Relaxed structures: I4/mmm In(101) on P63/mmc V2GaC(10-10)

8 cells of In(101) on 2 of V2GaC(10-10), with [10-1] along [1-210]; the film is strained by +1.1% and −3.5% in the plane and +2.4% along its normal. The learned potential PET-MAD placed the film on the substrate, for up to three pairs of terminations. DFT then relaxed up to 6 Å on each side of the interface, with the rest of the substrate held and the rest of the film rigid, and the same atoms of each slab alone.

The interface (C20Ga20In40V40), relaxed in r2SCAN+rVV10:
120
Lattice="5.8241 0 0 0 12.7579 0 0 0 38.4" pbc="T T F"
Ga 0.003 9.562 6.566
Ga 2.915 9.562 6.566
V 1.462 7.502 7.373
V 4.374 7.502 7.373
V 1.461 11.629 7.374
V 4.373 11.629 7.374
C 0.003 0.096 7.886
C 2.916 0.096 7.886
C 0.004 6.276 7.887
C 2.916 6.276 7.887
V 1.46 1.083 8.822
V 4.372 1.083 8.822
V 1.459 5.29 8.823
V 4.372 5.29 8.823
Ga 1.458 9.568 8.932
Ga 4.37 9.568 8.932
Ga 0.005 3.188 9.517
Ga 2.917 3.188 9.517
V 0.001 7.467 9.667
V 2.913 7.467 9.667
V 0.003 11.669 9.668
V 2.915 11.669 9.668
C 1.458 0.045 10.504
C 4.37 0.045 10.504
C 1.457 6.334 10.502
C 4.369 6.334 10.502
V 0.001 1.126 11.345
V 2.913 1.126 11.345
V 0.001 5.253 11.344
V 2.913 5.253 11.344
Ga 0.001 9.567 11.333
Ga 2.913 9.567 11.333
Ga 1.457 3.189 12.129
Ga 4.369 3.189 12.129
V 1.456 7.469 12.154
V 4.368 7.469 12.154
V 1.458 11.668 12.152
V 4.37 11.668 12.152
C 0 0 12.992
C 2.912 0 12.992
C 0 6.379 12.992
C 2.912 6.379 12.992
V 1.457 1.101 13.833
V 4.368 1.101 13.833
V 1.456 5.279 13.834
V 4.368 5.28 13.834
Ga 1.458 9.569 13.905
Ga 4.368 9.569 13.905
Ga 0 3.191 14.623
Ga 2.912 3.19 14.623
V 0 7.48 14.675
V 2.913 7.479 14.674
V 0.001 11.66 14.674
V 2.913 11.658 14.675
C 1.456 0.001 15.515
C 4.369 0 15.515
C 1.457 6.381 15.515
C 4.368 6.381 15.516
V 0.001 1.127 16.323
V 2.913 1.121 16.327
V 0 5.262 16.329
V 2.912 5.258 16.326
Ga 0.001 9.57 16.519
Ga 2.912 9.572 16.533
Ga 1.455 3.193 17.131
Ga 4.369 3.194 17.129
V 1.46 7.444 17.199
V 4.364 7.445 17.2
V 1.453 11.699 17.201
V 4.374 11.699 17.203
C 0.003 0.029 18.032
C 2.914 0.013 18.046
C 0 6.376 18.049
C 2.912 6.356 18.032
V 1.46 1.098 18.843
V 4.372 1.099 18.839
V 4.367 5.292 18.85
V 1.454 5.295 18.852
Ga 0.002 3.225 19.492
Ga 2.913 3.17 19.48
In 5.822 11.03 19.736
In 2.906 8.045 19.77
In 5.82 8.028 19.803
In 2.914 11.129 19.806
In 0.008 1.042 21.282
In 2.93 5.26 21.33
In 2.92 1.016 21.421
In 0.005 5.461 21.433
In 2.836 9.128 22.602
In 5.804 10.454 22.73
In 2.963 3.034 23.619
In 5.607 7.607 23.643
In 0.063 3.62 23.777
In 3.027 11.872 23.811
In 2.596 6.408 23.942
In 0.084 0.443 24.042
In 4.124 0.588 26.451
In 1.212 2.183 26.451
In 4.124 3.778 26.451
In 1.212 5.372 26.451
In 4.124 6.967 26.451
In 1.212 8.562 26.451
In 4.124 10.157 26.451
In 1.212 11.751 26.451
In 2.229 0.575 29.139
In 5.141 2.17 29.139
In 2.229 3.765 29.139
In 5.141 5.359 29.139
In 2.229 6.954 29.139
In 5.141 8.549 29.139
In 2.229 10.144 29.139
In 5.141 11.738 29.139
In 0.348 0.576 31.874
In 3.26 2.171 31.874
In 0.348 3.765 31.874
In 3.26 5.36 31.874
In 0.348 6.955 31.874
In 3.26 8.55 31.874
In 0.348 10.144 31.874
In 3.26 11.739 31.874

The strained slab of I4/mmm In(101) alone (In40), relaxed in r2SCAN+rVV10:
40
Lattice="5.8241 0 0 0 12.7579 0 0 0 24" pbc="T T F"
In 1.942 0.744 6.463
In 4.853 2.341 6.461
In 1.939 3.934 6.462
In 4.848 5.53 6.461
In 1.935 7.123 6.459
In 4.848 8.72 6.461
In 1.938 10.313 6.46
In 4.853 11.909 6.462
In 0.217 0.725 9.268
In 3.129 2.315 9.268
In 0.219 3.914 9.268
In 3.133 5.504 9.268
In 0.222 7.104 9.268
In 3.133 8.694 9.268
In 0.22 10.293 9.268
In 3.13 11.883 9.268
In 4.147 0.731 12.004
In 1.235 2.326 12.004
In 4.147 3.92 12.004
In 1.235 5.515 12.004
In 4.147 7.11 12.004
In 1.235 8.704 12.004
In 4.147 10.299 12.004
In 1.235 11.894 12.004
In 2.253 0.718 14.692
In 5.165 2.313 14.692
In 2.253 3.907 14.692
In 5.165 5.502 14.692
In 2.253 7.097 14.692
In 5.165 8.692 14.692
In 2.253 10.286 14.692
In 5.165 11.881 14.692
In 0.372 0.719 17.427
In 3.284 2.313 17.427
In 0.372 3.908 17.427
In 3.284 5.503 17.427
In 0.372 7.098 17.427
In 3.284 8.692 17.427
In 0.372 10.287 17.427
In 3.284 11.882 17.427
